Relaxed surfaces of DyIr6B4 (P6/mmm)

Miller indices refer to the conventional cell with roughly a = 5.6 Å, c = 5.7 Å. A slab's termination, or an adsorbate's site, needn't be the most stable one. Unless it was free, the lattice is the bulk crystal's, which may come from another functional.

A (11-22) slab with C added as an adsorbate (20 B, 1 C, 5 Dy and 30 Ir atoms), relaxed in r2SCAN with the first 32 atoms held:
56
Lattice="7.9791 0 0 0 9.6882 0 0 0 25.3289" pbc="T T F"
Ir 0.934 0 6.729
B 2.057 1.642 7.269
B 2.057 8.047 7.269
Ir 0.202 2.452 7.527
Ir 0.202 7.236 7.527
Ir 4.035 2.474 7.572
Ir 4.035 7.214 7.572
B 5.429 3.904 7.711
B 5.429 5.784 7.711
Dy 2.304 4.844 7.794
Ir 3.06 0 8.421
Ir 7.131 4.844 8.365
B 4.138 1.563 9.384
Ir 6.12 2.49 9.406
B 0.133 3.214 9.426
B 0.133 6.474 9.426
Ir 6.12 7.198 9.406
B 4.138 8.125 9.384
Dy 0.138 0 9.488
Ir 2.15 2.419 9.498
Ir 2.15 7.27 9.498
Ir 5.169 0 10.379
Ir 1.173 4.844 10.438
B 6.155 1.668 11.414
Ir 0.165 2.407 11.429
Ir 4.166 2.407 11.4
B 2.166 3.205 11.414
Dy 6.155 4.844 11.414
B 2.166 6.484 11.414
Ir 0.165 7.281 11.429
Ir 4.166 7.281 11.4
B 6.155 8.02 11.414
Ir 3.175 4.847 12.404
Ir 7.157 9.682 12.402
Ir 2.185 7.267 13.348
Dy 4.194 9.679 13.295
B 0.175 1.594 13.425
Ir 2.168 2.441 13.367
Ir 6.168 2.452 13.388
B 4.147 3.211 13.433
B 4.211 6.466 13.437
Ir 6.202 7.194 13.431
B 0.21 8.168 13.431
Ir 1.295 0.056 14.299
Ir 5.222 4.851 14.466
Dy 2.019 4.803 15.065
B 6.973 5.875 15.112
Ir 4.287 2.338 15.304
Ir 0.212 2.449 15.303
Ir 4.116 7.275 15.323
Ir 0.302 7.372 15.281
C 6.167 3.012 15.534
B 7.066 4.244 15.494
B 2.283 8.077 15.526
B 2.14 1.786 15.699
Ir 3.34 0.121 16.047

A (11-22) slab with O added as an adsorbate (20 B, 5 Dy, 30 Ir and 1 O atoms), relaxed in r2SCAN with the first 32 atoms held:
56
Lattice="7.9791 0 0 0 9.6882 0 0 0 25.3289" pbc="T T F"
Ir 0.934 0 6.729
B 2.057 1.642 7.269
B 2.057 8.047 7.269
Ir 0.202 2.452 7.527
Ir 0.202 7.236 7.527
Ir 4.035 2.474 7.572
Ir 4.035 7.214 7.572
B 5.429 3.904 7.711
B 5.429 5.784 7.711
Dy 2.304 4.844 7.794
Ir 3.06 0 8.421
Ir 7.131 4.844 8.365
B 4.138 1.563 9.384
Ir 6.12 2.49 9.406
B 0.133 3.214 9.426
B 0.133 6.474 9.426
Ir 6.12 7.198 9.406
B 4.138 8.125 9.384
Dy 0.138 0 9.488
Ir 2.15 2.419 9.498
Ir 2.15 7.27 9.498
Ir 5.169 0 10.379
Ir 1.173 4.844 10.438
B 6.155 1.668 11.414
Ir 0.165 2.407 11.429
Ir 4.166 2.407 11.4
B 2.166 3.205 11.414
Dy 6.155 4.844 11.414
B 2.166 6.484 11.414
Ir 0.165 7.281 11.429
Ir 4.166 7.281 11.4
B 6.155 8.02 11.414
Ir 7.151 0.004 12.436
Ir 3.165 4.847 12.401
Dy 4.193 0.017 13.28
Ir 2.182 2.417 13.332
B 0.19 1.557 13.444
Ir 6.173 2.475 13.427
B 4.181 3.196 13.412
B 4.201 6.459 13.407
Ir 2.158 7.249 13.358
Ir 6.191 7.229 13.399
B 0.182 8.084 13.468
Ir 1.277 0.008 14.351
Ir 5.181 4.82 14.502
Dy 2.051 4.857 15.038
B 6.804 3.804 15.068
Ir 4.11 2.406 15.321
Ir 0.289 2.483 15.252
Ir 4.228 7.298 15.288
Ir 0.328 7.337 15.387
B 2.264 1.619 15.52
B 2.224 8.015 15.579
B 6.009 6.118 15.833
Ir 3.39 9.611 16.043
O 6.973 6.498 16.627

A (11-22) slab with O added as an adsorbate (20 B, 5 Dy, 30 Ir and 1 O atoms), relaxed in r2SCAN with the first 32 atoms held:
56
Lattice="7.9791 0 0 0 9.6882 0 0 0 25.3289" pbc="T T F"
Ir 0.934 0 6.729
B 2.057 1.642 7.269
B 2.057 8.047 7.269
Ir 0.202 2.452 7.527
Ir 0.202 7.236 7.527
Ir 4.035 2.474 7.572
Ir 4.035 7.214 7.572
B 5.429 3.904 7.711
B 5.429 5.784 7.711
Dy 2.304 4.844 7.794
Ir 3.06 0 8.421
Ir 7.131 4.844 8.365
B 4.138 1.563 9.384
Ir 6.12 2.49 9.406
B 0.133 3.214 9.426
B 0.133 6.474 9.426
Ir 6.12 7.198 9.406
B 4.138 8.125 9.384
Dy 0.138 0 9.488
Ir 2.15 2.419 9.498
Ir 2.15 7.27 9.498
Ir 5.169 0 10.379
Ir 1.173 4.844 10.438
B 6.155 1.668 11.414
Ir 0.165 2.407 11.429
Ir 4.166 2.407 11.4
B 2.166 3.205 11.414
Dy 6.155 4.844 11.414
B 2.166 6.484 11.414
Ir 0.165 7.281 11.429
Ir 4.166 7.281 11.4
B 6.155 8.02 11.414
Ir 3.184 4.842 12.384
Ir 7.152 9.681 12.428
Dy 4.186 0 13.3
Ir 2.197 7.278 13.311
B 0.198 1.6 13.428
Ir 2.165 2.446 13.379
Ir 6.177 2.436 13.387
B 4.212 3.291 13.448
B 4.228 6.438 13.426
Ir 6.194 7.205 13.401
B 0.179 8.105 13.466
Ir 1.201 0.009 14.397
Ir 5.309 4.844 14.531
Dy 2.223 4.791 15.134
Ir 4.24 2.353 15.309
Ir 0.127 2.463 15.298
Ir 0.432 7.206 15.284
Ir 4.137 7.27 15.28
B 2.158 1.646 15.506
B 6.148 3.143 15.519
B 7.196 4.534 15.485
B 2.259 8.084 15.487
Ir 3.327 0.073 16.076
O 0.138 5.32 16.076

A (11-22) slab (20 B, 5 Dy and 30 Ir atoms), relaxed in r2SCAN with the first 32 atoms held:
55
Lattice="7.9791 0 0 0 9.6882 0 0 0 25.3289" pbc="T T F"
Ir 0.934 0 6.729
B 2.057 1.642 7.269
B 2.057 8.047 7.269
Ir 0.202 2.452 7.527
Ir 0.202 7.236 7.527
Ir 4.035 2.474 7.572
Ir 4.035 7.214 7.572
B 5.429 3.904 7.711
B 5.429 5.784 7.711
Dy 2.304 4.844 7.794
Ir 3.06 0 8.421
Ir 7.131 4.844 8.365
B 4.138 1.563 9.384
Ir 6.12 2.49 9.406
B 0.133 3.214 9.426
B 0.133 6.474 9.426
Ir 6.12 7.198 9.406
B 4.138 8.125 9.384
Dy 0.138 0 9.488
Ir 2.15 2.419 9.498
Ir 2.15 7.27 9.498
Ir 5.169 0 10.379
Ir 1.173 4.844 10.438
B 6.155 1.668 11.414
Ir 0.165 2.407 11.429
Ir 4.166 2.407 11.4
B 2.166 3.205 11.414
Dy 6.155 4.844 11.414
B 2.166 6.484 11.414
Ir 0.165 7.281 11.429
Ir 4.166 7.281 11.4
B 6.155 8.02 11.414
Ir 7.148 0.009 12.449
Ir 3.202 4.838 12.385
Dy 4.185 0 13.249
Ir 2.109 7.215 13.336
Ir 2.209 2.37 13.351
Ir 6.202 2.467 13.387
Ir 6.175 7.215 13.361
B 0.206 1.597 13.467
B 4.244 3.321 13.472
B 4.175 6.58 13.484
B 0.153 8.106 13.49
Ir 1.187 9.642 14.421
Ir 5.391 4.937 14.453
Dy 2.338 4.706 15.119
Ir 0.084 6.662 15.147
B 7.462 4.66 15.214
Ir 4.32 2.372 15.319
Ir 0.215 2.626 15.278
Ir 3.876 7.268 15.378
B 6.236 3.319 15.472
B 1.893 7.755 15.493
B 2.136 1.736 15.626
Ir 3.307 0.119 15.919

A (11-22) slab with C added as an adsorbate (20 B, 1 C, 5 Dy and 30 Ir atoms), relaxed in r2SCAN with the first 32 atoms held:
56
Lattice="7.9791 0 0 0 9.6882 0 0 0 25.3289" pbc="T T F"
Ir 0.934 0 6.729
B 2.057 1.642 7.269
B 2.057 8.047 7.269
Ir 0.202 2.452 7.527
Ir 0.202 7.236 7.527
Ir 4.035 2.474 7.572
Ir 4.035 7.214 7.572
B 5.429 3.904 7.711
B 5.429 5.784 7.711
Dy 2.304 4.844 7.794
Ir 3.06 0 8.421
Ir 7.131 4.844 8.365
B 4.138 1.563 9.384
Ir 6.12 2.49 9.406
B 0.133 3.214 9.426
B 0.133 6.474 9.426
Ir 6.12 7.198 9.406
B 4.138 8.125 9.384
Dy 0.138 0 9.488
Ir 2.15 2.419 9.498
Ir 2.15 7.27 9.498
Ir 5.169 0 10.379
Ir 1.173 4.844 10.438
B 6.155 1.668 11.414
Ir 0.165 2.407 11.429
Ir 4.166 2.407 11.4
B 2.166 3.205 11.414
Dy 6.155 4.844 11.414
B 2.166 6.484 11.414
Ir 0.165 7.281 11.429
Ir 4.166 7.281 11.4
B 6.155 8.02 11.414
Ir 3.192 4.854 12.393
Ir 7.162 9.682 12.414
Ir 2.179 7.28 13.337
Dy 4.202 9.675 13.292
B 0.173 1.6 13.445
Ir 6.163 2.422 13.393
Ir 2.141 2.476 13.353
B 4.158 3.21 13.436
B 4.219 6.472 13.441
Ir 6.213 7.168 13.41
B 0.19 8.153 13.444
Ir 1.277 0.056 14.331
Ir 5.24 4.84 14.442
Dy 2.112 4.857 15.063
Ir 4.223 2.316 15.286
Ir 0.231 2.577 15.26
B 7.121 5.705 15.29
Ir 0.277 7.33 15.291
Ir 4.1 7.273 15.321
B 2.256 8.069 15.509
C 7.038 4.249 15.629
B 2.081 1.698 15.678
B 6.067 3.1 15.666
Ir 3.326 0.104 16.058

A (11-22) slab with C added as an adsorbate (20 B, 1 C, 5 Dy and 30 Ir atoms), relaxed in r2SCAN with the first 32 atoms held:
56
Lattice="7.9791 0 0 0 9.6882 0 0 0 25.3289" pbc="T T F"
Ir 0.934 0 6.729
B 2.057 1.642 7.269
B 2.057 8.047 7.269
Ir 0.202 2.452 7.527
Ir 0.202 7.236 7.527
Ir 4.035 2.474 7.572
Ir 4.035 7.214 7.572
B 5.429 3.904 7.711
B 5.429 5.784 7.711
Dy 2.304 4.844 7.794
Ir 3.06 0 8.421
Ir 7.131 4.844 8.365
B 4.138 1.563 9.384
Ir 6.12 2.49 9.406
B 0.133 3.214 9.426
B 0.133 6.474 9.426
Ir 6.12 7.198 9.406
B 4.138 8.125 9.384
Dy 0.138 0 9.488
Ir 2.15 2.419 9.498
Ir 2.15 7.27 9.498
Ir 5.169 0 10.379
Ir 1.173 4.844 10.438
B 6.155 1.668 11.414
Ir 0.165 2.407 11.429
Ir 4.166 2.407 11.4
B 2.166 3.205 11.414
Dy 6.155 4.844 11.414
B 2.166 6.484 11.414
Ir 0.165 7.281 11.429
Ir 4.166 7.281 11.4
B 6.155 8.02 11.414
Ir 7.141 0 12.417
Ir 3.203 4.848 12.411
Ir 2.168 2.428 13.337
Ir 2.178 7.25 13.35
Dy 4.173 9.68 13.298
B 0.174 1.612 13.441
Ir 6.166 2.438 13.39
B 4.169 3.233 13.449
Ir 6.205 7.169 13.396
B 0.213 8.191 13.41
B 4.207 6.512 13.454
Ir 1.242 0.064 14.362
Ir 5.323 4.861 14.509
Dy 2.22 4.744 15.11
C 7.067 5.827 15.137
Ir 0.293 7.313 15.233
Ir 4.235 2.33 15.308
Ir 0.214 2.517 15.308
B 7.28 4.356 15.401
Ir 4.069 7.266 15.351
B 6.151 3.04 15.519
B 2.235 8.071 15.539
B 2.081 1.761 15.811
Ir 3.306 0.135 16.076

A (11-22) slab (20 B, 5 Dy and 30 Ir atoms), relaxed in r2SCAN with the first 32 atoms held:
55
Lattice="7.9791 0 0 0 9.6882 0 0 0 25.3289" pbc="T T F"
Ir 0.934 0 6.729
B 2.057 1.642 7.269
B 2.057 8.047 7.269
Ir 0.202 2.452 7.527
Ir 0.202 7.236 7.527
Ir 4.035 2.474 7.572
Ir 4.035 7.214 7.572
B 5.429 3.904 7.711
B 5.429 5.784 7.711
Dy 2.304 4.844 7.794
Ir 3.06 0 8.421
Ir 7.131 4.844 8.365
B 4.138 1.563 9.384
Ir 6.12 2.49 9.406
B 0.133 3.214 9.426
B 0.133 6.474 9.426
Ir 6.12 7.198 9.406
B 4.138 8.125 9.384
Dy 0.138 0 9.488
Ir 2.15 2.419 9.498
Ir 2.15 7.27 9.498
Ir 5.169 0 10.379
Ir 1.173 4.844 10.438
B 6.155 1.668 11.414
Ir 0.165 2.407 11.429
Ir 4.166 2.407 11.4
B 2.166 3.205 11.414
Dy 6.155 4.844 11.414
B 2.166 6.484 11.414
Ir 0.165 7.281 11.429
Ir 4.166 7.281 11.4
B 6.155 8.02 11.414
Ir 3.159 4.844 12.388
Ir 7.139 0 12.451
Ir 2.183 2.414 13.331
Ir 2.181 7.272 13.332
Dy 4.195 9.684 13.343
B 0.191 1.563 13.445
Ir 6.192 2.494 13.423
B 4.197 3.215 13.405
B 4.197 6.474 13.404
Ir 6.192 7.196 13.423
B 0.193 8.125 13.445
Ir 1.268 0.001 14.413
Ir 5.177 4.845 14.462
Dy 2.028 4.841 15.029
B 6.882 3.908 15.113
B 6.878 5.784 15.119
Ir 4.131 2.447 15.302
Ir 0.296 2.478 15.256
Ir 0.296 7.213 15.257
Ir 4.129 7.238 15.302
B 2.275 1.645 15.559
B 2.275 8.048 15.559
Ir 3.394 0 16.105
